Relaxed point defects in Mg5Bi2Te2 (P-4m2)

Each is one defect in a periodic cell, named by the atoms that it adds and removes. Nearby atoms may have rearranged, and its site needn't be the most stable one. Unless it was free, the lattice is the bulk crystal's, which may come from another functional.

One Te vacancy (Bi16Mg40Te15), relaxed in r2SCAN+rVV10:
71
Lattice="-9.3498 -9.3498 0 0 -18.6997 0 0 9.3498 13.1333" pbc="T T T"
Mg 0 -18.694 0
Mg -2.34 -16.362 0.012
Mg 0 -14.03 0
Mg -7.01 -7.012 0.012
Bi -4.675 -21.037 1.729
Bi 0 -16.362 1.748
Bi -4.675 -11.687 1.729
Bi 0 -11.686 1.739
Bi 0 -7.012 1.727
Bi 0 -2.338 1.739
Bi -4.683 -16.362 1.754
Bi -4.667 -7.012 1.754
Mg -4.63 -18.689 3.502
Mg -4.63 -14.035 3.502
Mg 0 -14.021 3.481
Mg -4.72 -9.339 3.502
Mg 0 -9.34 3.468
Mg -4.72 -4.685 3.502
Mg 0 -4.684 3.468
Mg 0 -0.003 3.481
Te -7.004 -18.713 5.026
Te -7.004 -14.011 5.026
Te -2.346 -9.363 5.026
Te -2.346 -4.662 5.026
Te -2.29 -14.089 5.099
Te -7.06 -9.286 5.099
Te -7.06 -4.739 5.099
Te -2.29 0.064 5.099
Mg -6.988 -16.362 6.576
Mg -7.047 -11.671 6.594
Mg -2.302 -11.704 6.594
Mg -2.361 -7.012 6.576
Mg -7.047 -2.354 6.594
Mg -2.302 -2.321 6.594
Mg -7.239 -7.012 6.789
Mg -2.111 2.337 6.789
Te -4.609 -16.362 8.123
Te -4.675 -11.687 8.107
Te -4.741 -7.012 8.123
Te 0 -7.012 8.134
Te -4.675 -2.337 8.107
Te 0 -11.841 8.195
Te 0 -2.183 8.195
Mg 0 0.431 9.465
Mg 0 4.244 9.465
Mg -4.672 -14.019 9.663
Mg -4.678 -9.356 9.663
Mg 0 -9.413 9.651
Mg -4.678 -4.669 9.663
Mg 0 -4.612 9.651
Mg -4.672 -0.006 9.663
Bi -7.054 -9.341 11.329
Bi -7.054 -4.684 11.329
Bi -2.295 0.009 11.329
Bi -2.295 4.666 11.329
Bi -7.011 -14.033 11.384
Bi -2.339 -9.341 11.384
Bi -2.339 -4.684 11.384
Bi -7.011 0.009 11.384
Mg -7.024 -11.686 13.105
Mg -2.326 -11.689 13.105
Mg -4.698 -9.328 13.112
Mg -7.01 -7.012 13.11
Mg -4.698 -4.696 13.112
Mg -7.024 -2.339 13.105
Mg -2.326 -2.336 13.105
Mg -4.652 0.021 13.112
Mg 0 -0.002 13.105
Mg -2.34 2.337 13.11
Mg -4.652 4.654 13.112
Mg 0 4.677 13.105
